Relaxed structures: amorphous Ga18Se82

A learned potential made each cell by melting and quenching, and DFT then relaxed it at 0 K.

A cell of the glass, with its volume free (Ga18Se82), relaxed in r2SCAN+rVV10:
100
Lattice="14.2375 0 0 0 14.2375 0 0 0 14.2375" pbc="T T T"
Se 1.665 6.03 0.018
Ga 13.255 12.316 0.078
Se 7.235 4.875 0.541
Se 1.435 12.737 0.591
Se 9.583 4.933 0.653
Se 13.169 9.986 0.816
Se 10.258 7.138 0.944
Se 3.264 7.241 1.125
Se 13.101 3.959 1.222
Se 6.423 8.712 1.182
Se 11.761 13.727 1.326
Ga 2.089 0.646 1.407
Se 13.913 6.113 1.39
Ga 6.556 6.561 2.167
Se 6.743 12.296 2.743
Se 4.021 2.69 2.775
Se 4.309 5.848 2.767
Se 3.961 0.356 2.865
Se 9.535 1.933 3.044
Se 2.351 9.752 3.144
Ga 7.118 9.95 3.079
Se 12.85 10.578 3.081
Se 0.49 1.687 3.153
Se 7.244 2.339 3.312
Ga 9.933 7.379 3.337
Se 13.443 12.806 3.338
Se 9.548 9.788 3.393
Se 10.685 3.844 3.782
Se 1.943 3.248 3.932
Se 7.974 6.124 4.124
Se 8.488 13.081 4.102
Se 0.496 8.828 4.212
Se 2.606 11.681 4.473
Se 11.862 6.855 4.642
Se 1.661 6.67 4.682
Se 5.735 9.223 4.938
Se 6.506 1.253 5.297
Se 11.534 14.215 5.299
Ga 9.906 10.337 5.76
Se 1.303 0.019 5.853
Ga 7.223 7.63 5.911
Ga 10.961 3.371 6.109
Se 12.177 10.865 6.16
Se 13.397 3.28 6.29
Se 8.412 12.17 6.258
Ga 13.356 0.814 6.522
Se 2.715 1.689 6.562
Se 6.013 3.124 6.635
Se 3.129 10.904 6.611
Se 10.002 1.229 6.724
Se 5.493 11.193 6.741
Se 1.277 6.019 6.803
Ga 10.929 7.019 6.823
Se 9.061 8.565 7.189
Se 5.933 6.348 7.482
Se 9.873 4.955 7.562
Se 2.775 7.303 8.166
Se 5.402 13.356 8.195
Ga 12.683 9.964 8.275
Se 12.721 7.5 8.354
Se 2.166 3.025 8.535
Se 7.365 2.732 8.581
Ga 13.967 2.952 8.652
Se 13.229 0.616 8.959
Ga 10.783 0.888 9.108
Se 0.547 10.67 9.051
Se 7.178 6.618 9.459
Ga 10.822 4.594 9.848
Se 10.742 10.029 9.777
Se 9.531 13.241 9.809
Se 5.869 1.714 10.089
Se 13.211 4.61 10.095
Se 4.687 12.266 10.08
Se 1.728 7.102 10.212
Se 9.863 2.552 10.515
Ga 11.612 7.911 10.587
Se 4.536 5.14 10.666
Se 5.997 8.188 10.817
Se 7.359 10.078 10.781
Se 2.12 4.83 10.88
Se 2.949 13.669 10.962
Se 9.973 6.334 11.223
Ga 0.181 10.215 11.347
Ga 10.879 11.935 11.28
Se 5.572 3.389 11.743
Se 13.206 12.433 11.908
Se 1.508 1.745 12.188
Se 13.295 8.278 12.203
Se 2.251 9.96 12.507
Se 6.505 13.035 12.451
Se 13.412 1.691 12.691
Se 8.589 9.441 12.725
Ga 2.844 12.195 12.872
Se 12.854 3.917 13.045
Se 9.603 11.422 13.327
Se 10.643 0.274 13.41
Se 8.759 1.62 13.593
Se 5.104 11.826 13.835
Se 6.864 0.438 14.192
Se 2.576 2.447 14.161

A cell of the glass, with its volume free (Ga18Se82), relaxed in r2SCAN+rVV10:
100
Lattice="14.3408 0 0 0 14.3408 0 0 0 14.3408" pbc="T T T"
Se 2.965 7.804 0.07
Se 6.014 9.965 0.062
Se 5.342 7.718 0.175
Ga 10.727 4.724 0.27
Ga 12.432 1.503 0.403
Se 9.208 2.861 0.635
Ga 1.756 0.715 0.659
Se 2.076 3.154 0.804
Se 8.742 12.226 0.919
Se 11.538 9.857 1.151
Ga 9.926 8.017 1.368
Ga 4.406 3.47 1.701
Se 11.944 13.505 1.742
Ga 13.319 6.986 2.054
Se 3.175 10.889 2.062
Se 5.34 1.364 2.222
Se 2.526 8.636 2.236
Se 5.511 10.72 2.243
Se 11.079 6.052 2.283
Se 12.89 2.46 2.664
Se 1.474 13.829 2.68
Ga 0.788 3.408 2.866
Se 8.262 12.918 3.057
Ga 13.601 0.131 3.178
Se 0.746 5.838 3.24
Se 8.664 8.96 3.229
Se 12.866 9.197 3.164
Se 9.384 0.682 3.314
Se 4.245 5.295 3.329
Se 8.29 4.811 3.614
Ga 5.703 1.274 4.54
Ga 10.747 9.276 4.516
Se 1.811 2.282 4.675
Ga 6.215 4.87 4.713
Ga 8.529 6.931 4.656
Se 8.133 1.343 5.121
Se 4.825 13.503 5.244
Ga 3.203 4.076 5.259
Se 2.001 9.101 5.391
Se 12.975 14.336 5.495
Se 10.829 11.394 5.64
Se 12.86 4.469 5.707
Ga 0.361 6.003 5.716
Se 14.109 8.4 5.849
Se 13.803 12.208 5.894
Se 1.799 12.79 5.87
Se 10.498 7.432 6.037
Se 6.53 6.932 6.104
Se 5.319 3.121 6.152
Se 7.334 10.011 6.602
Se 7.956 12.287 6.63
Se 2.41 5.635 6.841
Se 2.498 10.785 6.907
Se 5.912 13.266 7.306
Se 9.071 4.242 7.447
Ga 9.329 9.035 7.618
Se 12.58 3.583 7.847
Se 9.544 0.73 7.894
Se 0.809 1.021 7.862
Se 11.078 10.647 7.871
Ga 7.516 6.127 8.233
Se 3.049 0.721 8.557
Se 8.126 2.441 8.663
Se 10.961 4.994 8.852
Se 14.107 13.762 9.238
Se 3.663 2.787 9.429
Se 1.884 8.667 9.432
Se 5.721 5.308 9.539
Se 8.906 7.595 9.467
Se 0.524 5.352 9.605
Se 10.463 14.196 9.864
Se 12.544 0.818 10.306
Se 5.373 8.912 10.305
Se 7.407 10.194 10.416
Se 6.363 12.348 10.636
Se 2.159 6.649 10.65
Se 12.915 5.9 10.866
Se 12.043 11.318 10.959
Se 1.281 10.128 11.203
Se 5.752 6.857 11.354
Se 3.398 11.278 11.382
Se 12.288 9.078 11.614
Se 3.083 2.885 11.707
Se 12.107 3.86 11.729
Se 2.845 13.526 11.811
Se 7.689 13.693 12.04
Se 9.976 6.032 12.745
Se 5.157 2.472 12.798
Se 11.159 12.368 12.851
Se 14.231 0.553 13.403
Se 10.319 1.384 13.538
Se 8.569 7.57 13.842
Ga 13.318 9.34 13.783
Se 12.921 3.916 13.96
Se 3.58 13.803 14.025
Se 5.558 4.365 14.091
Ga 13.19 12.766 14.121
Se 14.146 7.179 14.212
Se 0.491 11.107 14.192
Se 6.921 13.424 14.215

A cell of the glass, with its volume free (Ga18Se82), relaxed in r2SCAN+rVV10:
100
Lattice="14.3551 0 0 0 14.3551 0 0 0 14.3551" pbc="T T T"
Se 10.958 1.406 0.4
Se 5.885 13.389 0.726
Se 2.05 7.335 0.84
Se 14.124 10.022 1.201
Se 13.993 2.588 1.43
Ga 3.223 5.378 1.571
Se 1.821 2.09 2.099
Se 3.635 9.759 2.069
Se 13.32 13.566 2.127
Se 5.535 5.967 2.2
Se 7.667 9.294 2.246
Se 10.465 2.652 2.254
Se 12.398 9.02 2.431
Se 5.166 2.29 2.843
Ga 5.578 8.292 2.825
Se 7.295 1.218 2.857
Se 13.364 6.979 3.017
Ga 1.334 9.545 2.98
Se 11.236 13.413 3.241
Se 2.287 4.04 3.324
Se 4.228 11.815 3.278
Se 7.602 12.179 3.492
Se 0.762 13.342 3.604
Se 7.838 4.625 4.094
Se 10.726 1.111 4.165
Se 0.842 7.627 4.361
Ga 8.03 9.084 4.64
Se 0.543 11.229 4.586
Se 7.029 14.144 4.7
Se 11.278 5.185 4.775
Se 13.208 3.93 5.089
Se 5.119 2.677 5.173
Se 5.733 8.283 5.242
Se 8.776 11.271 5.28
Se 3.38 11.467 5.425
Se 9.462 3.798 5.584
Ga 7.336 6.353 5.748
Se 3.66 0.958 5.774
Se 1.426 1.956 5.905
Se 9.314 7.654 6.004
Se 0.26 0.092 6.565
Se 5.393 11.853 6.848
Se 14.157 5.21 6.908
Se 11.99 12.041 7.342
Se 6.194 5.134 7.423
Se 10.299 13.702 7.361
Se 14.266 9.501 7.491
Se 2.672 6.883 8.005
Se 1.808 10.68 8.197
Se 8.455 12.692 8.434
Se 4.077 12.95 8.426
Se 4.907 0.814 8.529
Se 14.069 3.99 8.846
Se 0.395 0.166 8.944
Se 8.848 1.906 8.86
Se 5.502 8.875 8.861
Se 10.64 3.37 9.141
Se 2.053 3.229 9.197
Se 13.66 8.103 9.259
Ga 3.035 8.843 9.275
Ga 12.983 12.957 9.307
Ga 6.21 6.508 9.357
Se 6.973 3.15 9.625
Ga 2.941 5.476 9.866
Se 8.549 6.768 9.976
Se 10.541 10.107 10.354
Ga 9.585 12.342 10.53
Se 5.848 14.325 10.596
Se 6.435 10.172 10.677
Se 11.303 14 10.835
Se 5.029 5.121 10.873
Ga 8.47 8.939 11
Se 14.207 11.728 11.078
Ga 14.327 9.323 11.211
Se 1.706 2.214 11.279
Se 11.145 3.174 11.463
Se 2.442 9.479 11.585
Se 6.432 1.956 11.686
Se 1.495 6.066 11.722
Se 11.411 5.406 12.116
Se 7.717 12.236 12.126
Ga 9.127 6.101 12.347
Se 3.325 13.899 12.524
Ga 12.601 12.761 12.558
Ga 11.129 9.605 12.711
Ga 1.864 4.009 12.911
Se 13.08 8.246 12.899
Ga 3.032 7.544 13.003
Se 5.371 7.852 13.142
Se 14.009 0.267 13.225
Se 9.055 8.405 13.326
Se 8.892 1.076 13.596
Se 7.807 4.552 13.558
Se 4.558 12.217 13.575
Ga 5.809 5.729 14.046
Se 3.983 3.921 14.132
Se 11.224 11.586 14.066
Se 8.298 13.197 14.233
Se 1.49 13.539 14.15
Se 14.316 4.398 14.347

A cell of the glass, with its volume free (Ga18Se82), relaxed in r2SCAN+rVV10:
100
Lattice="14.2854 0 0 0 14.2854 0 0 0 14.2854" pbc="T T T"
Ga 2.086 5.09 0.047
Se 13.231 9.723 0.355
Se 7.693 1.995 0.577
Se 2.609 0.563 0.708
Se 14.255 6.188 0.811
Se 9.436 0.455 0.986
Se 6.4 6.462 0.992
Ga 4.988 14.02 0.994
Se 11.339 1.784 1.124
Se 9.857 8.77 1.52
Se 2.352 9.283 1.557
Se 10.595 6.598 1.81
Se 3.486 4.465 1.854
Se 5.654 8.3 2.195
Se 6.243 1.355 2.285
Ga 2.466 2.401 2.262
Se 11.665 11.973 2.252
Se 4.357 12.104 2.328
Ga 0.943 7.667 2.54
Se 13.166 13.841 2.547
Se 7.785 11.22 2.734
Ga 2.683 13.65 2.849
Se 0.139 2.23 2.916
Se 7.42 9.018 3.601
Se 12.973 4.935 3.711
Se 13.39 8.784 3.704
Se 0.6 12.648 3.741
Ga 11.724 6.957 3.928
Se 9.123 4.02 4.023
Se 7.241 5.401 4.032
Se 3.429 1.28 4.288
Se 2.25 6.545 4.33
Se 11.017 11.37 4.402
Se 8.798 12.211 4.591
Ga 1.171 1.783 4.987
Se 8.441 2.152 5.244
Se 5 11.291 5.313
Ga 0.292 5.386 5.377
Se 2.403 8.52 5.723
Se 10.318 7.496 5.757
Se 5.791 13.461 5.753
Ga 0.009 8.778 5.972
Se 0.609 13.913 6.138
Se 7.166 6.2 6.261
Se 1.226 3.497 6.669
Se 12.803 0.486 6.83
Se 11.484 3.702 6.794
Se 13.246 10.658 6.944
Se 5.275 5.119 7.024
Se 9.645 13.883 7.241
Ga 11.502 6.093 7.25
Se 13.91 6.727 7.264
Se 5.665 10.217 7.271
Se 8.362 3.036 7.463
Se 2.182 11.026 7.626
Se 6.105 2.972 7.859
Ga 13.403 3.012 7.913
Ga 4.891 13.676 7.969
Se 3.004 0.82 8.403
Se 8.606 9.099 8.56
Se 8.239 12.764 8.627
Se 12.011 13.462 8.671
Se 4.226 11.375 8.808
Ga 0.162 10.911 8.981
Se 10.666 6.151 9.489
Se 3.542 7.963 9.47
Se 6.625 14.238 9.542
Se 5.715 7.139 9.677
Se 10.557 8.481 9.676
Se 3.343 4.152 9.756
Se 14.282 13.255 9.78
Se 13.789 2.301 10.085
Se 6.911 9.139 10.221
Se 3.122 0.381 10.714
Se 0.195 6.367 10.729
Ga 2.563 6.144 10.757
Se 13.509 9.812 10.891
Se 6.34 3.891 11.29
Se 9.224 11.401 11.434
Ga 13.905 4.214 11.513
Se 10.475 13.426 11.504
Ga 3.12 2.681 11.578
Ga 13.881 11.957 11.881
Se 8.516 3.842 11.952
Se 2.822 10.392 12.064
Se 9.053 6.166 12.742
Se 11.895 4.338 12.872
Se 3.448 6.606 13.011
Se 11.992 1.991 13.125
Se 5.038 2.985 13.092
Se 1.239 3.186 13.092
Se 7.096 7.242 13.119
Se 12.107 13.03 13.12
Se 5.747 13.604 13.057
Se 14.078 7.93 13.224
Se 6.057 11.297 13.189
Se 1.616 12.082 13.186
Ga 2.22 8.646 13.569
Se 8.382 11.116 13.617
Se 11.041 9.45 13.853

A cell of the glass, with its volume free (Ga18Se82), relaxed in r2SCAN+rVV10:
100
Lattice="14.3522 0 0 0 14.3522 0 0 0 14.3522" pbc="T T T"
Ga 3.065 0.467 0.289
Se 6.925 1.582 0.315
Se 8.893 9.424 0.468
Se 1.89 3.845 0.559
Ga 0.87 12.066 0.661
Se 6.534 6.834 0.908
Se 10.073 11.391 0.927
Se 10.412 7.657 1.016
Se 12.471 2.164 1.41
Se 3.557 5.27 1.493
Se 6.599 12.141 1.695
Se 2.856 11.166 1.818
Se 9.412 0.937 2.013
Se 12.922 9.625 2.022
Se 8.298 5.91 2.096
Se 4.007 0.66 2.478
Se 11.608 0.296 2.57
Se 13.605 11.801 2.654
Se 2.461 6.771 2.947
Ga 4.429 12.711 2.859
Ga 7.993 13.53 3.135
Se 13.627 3.24 3.152
Se 6.928 4.235 3.301
Ga 1.405 11.485 3.821
Se 5.348 8.341 3.871
Se 11.691 9.03 3.97
Se 8.744 3.025 4.059
Se 10.394 4.851 4.339
Se 12.837 7.032 4.344
Se 9.442 12.005 4.311
Se 7.369 9.381 4.425
Se 6.672 0.624 4.578
Se 1.506 13.667 4.758
Se 12.105 3.37 4.921
Se 1.664 9.403 4.883
Se 3.241 6.044 5.037
Se 4.894 12.012 5.1
Ga 3.977 9.814 5.297
Se 8.558 7.654 5.507
Se 3.149 2.561 5.687
Se 11.832 14.149 5.739
Se 1.747 4.451 5.928
Se 8.386 0.446 6.273
Ga 14.056 13.427 6.27
Se 14.096 7.352 6.352
Se 8.631 12.499 6.484
Se 6.444 3.937 6.76
Se 14.155 11.211 7.244
Se 4.577 2.582 7.5
Se 13.059 5.721 7.645
Se 7.565 7.838 7.621
Se 4.386 9.276 7.704
Ga 11.821 0.9 7.844
Se 11.888 10.98 7.768
Se 14.311 0.868 7.981
Se 10.787 3.077 7.957
Se 2.567 7.888 8.181
Se 11.291 7.153 8.439
Se 8.87 9.531 8.628
Se 7.232 4.722 8.814
Se 2.6 12.012 8.944
Se 7.127 1.036 8.977
Se 4.737 13.082 9.025
Ga 8.756 2.837 9.192
Se 7.182 11.047 9.197
Se 10.455 14.132 9.55
Ga 1.046 13.899 9.708
Ga 11.796 12.158 9.825
Se 13.477 3.892 10.15
Se 13.817 8.745 10.217
Ga 1.852 8.649 10.368
Se 10.702 6.42 10.48
Se 2.334 1.225 10.708
Se 1.117 4.849 10.764
Se 5.739 8.165 10.825
Ga 4.326 0.042 11.019
Se 5.981 1.863 10.968
Se 2.562 10.863 11.023
Se 13.729 12.851 11.1
Ga 11.206 1.164 11.434
Se 6.553 10.291 11.354
Se 9.458 2.888 11.601
Se 10.965 10.687 11.608
Se 13.39 2.08 11.686
Se 7.464 6.762 11.68
Ga 13.532 10.515 11.827
Se 12.307 7.243 12.188
Se 7.95 13.206 12.238
Se 2.69 7.333 12.361
Ga 7.835 1.333 12.487
Se 0.783 6.103 12.784
Ga 10.136 12.421 13.119
Se 4.292 13.217 13.181
Se 6.365 5.512 13.289
Se 11.374 0.021 13.487
Se 3.397 2.709 13.603
Se 10.809 6.053 13.685
Se 0.352 10.048 13.812
Ga 6.458 13.635 14.18
Se 0.777 14.293 14.341

A cell of the glass, with its volume free (Ga18Se82), relaxed in r2SCAN+rVV10:
100
Lattice="14.4127 0 0 0 14.4127 0 0 0 14.4127" pbc="T T T"
Se 8.832 13.713 0.063
Ga 0.778 13.896 0.154
Se 3.302 4.469 0.318
Ga 9.978 6.024 0.519
Se 1.643 11.739 0.544
Se 10.564 8.365 0.606
Se 12.91 0.006 0.843
Se 2.371 1.111 0.798
Se 1.55 6.037 0.926
Se 5.298 12.838 1.323
Ga 12.391 12.031 1.4
Se 12.04 5.16 1.657
Se 14.199 8.468 1.879
Se 10.106 11.775 2.148
Se 8.269 5.826 2.278
Ga 12.107 7.504 2.442
Se 7.399 9.057 2.365
Se 8.674 3.526 2.515
Se 6.404 0.807 2.896
Se 3.722 9.496 2.999
Ga 13.477 0.693 3.095
Se 14.147 3.081 3.165
Se 5.548 8.023 3.239
Se 13.422 11.561 3.496
Se 11.23 0.536 3.997
Se 6.921 2.908 3.961
Se 7.659 13.636 4.043
Ga 11.278 12.439 4.122
Se 8.755 9.723 4.376
Se 0.834 14.192 4.393
Se 11.422 7.568 4.694
Se 10.259 4.006 4.94
Ga 12.755 4.06 4.937
Se 4.059 12.739 4.959
Ga 0.866 2.031 5.113
Se 3.422 10.493 5.09
Se 13.377 6.351 5.282
Se 2.567 3.662 5.573
Se 8.477 6.526 5.785
Se 6.231 12.922 5.823
Se 7.618 8.791 6.116
Se 9.993 12.09 6.122
Ga 11.608 1.094 6.295
Se 1.963 7.446 6.498
Se 4.976 1.616 6.65
Se 13.641 10.27 6.714
Se 13.478 2.574 6.788
Se 9.785 2.666 6.761
Se 6.977 5.296 6.979
Se 4.235 7.118 7.149
Se 11.734 9.232 7.618
Se 11.202 13.483 7.642
Se 3.279 2.933 7.662
Ga 13.364 12.174 8.125
Se 0.286 14.141 8.267
Se 5.991 0.526 8.462
Se 11.604 5.828 8.518
Se 0.803 7.62 8.53
Se 4.756 10.728 8.603
Se 7.003 11.364 8.772
Se 2.448 13.476 8.873
Se 4.477 8.413 9.078
Se 8.074 5.144 9.199
Se 9.598 6.863 9.342
Se 1.042 5.595 9.695
Se 10.435 2.607 9.814
Se 12.341 9.092 9.868
Se 6.573 2.219 9.994
Se 12.035 4.338 10.235
Se 12.637 11.395 10.302
Se 11.69 0.811 10.74
Se 9.76 13.875 10.941
Se 1.365 10.23 11.049
Se 7.236 11.746 11.105
Ga 2.339 14.327 11.098
Se 2.7 2.346 11.228
Se 2.739 5.963 11.28
Se 7.267 8.215 11.504
Se 8.737 10.019 11.621
Ga 5.017 1.64 11.731
Se 3.546 9.97 11.912
Se 4.48 13.625 12.009
Se 8.132 4.323 12.083
Se 0.224 13.86 12.155
Se 8.424 0.593 12.527
Se 13.578 7.086 12.668
Ga 0.502 11.492 12.9
Ga 1.628 7.1 13.065
Se 14.046 3.196 13.241
Se 6.344 5.292 13.262
Ga 1.969 2.901 13.524
Se 9.922 4.074 13.57
Se 12.564 11.005 13.574
Se 7.212 7.402 13.76
Se 3.125 8.786 13.873
Se 5.724 2.129 13.953
Ga 4.422 0.123 14.302
Ga 12.924 8.736 14.308
Ga 13.812 5.226 14.38
Se 7.11 12.124 14.399
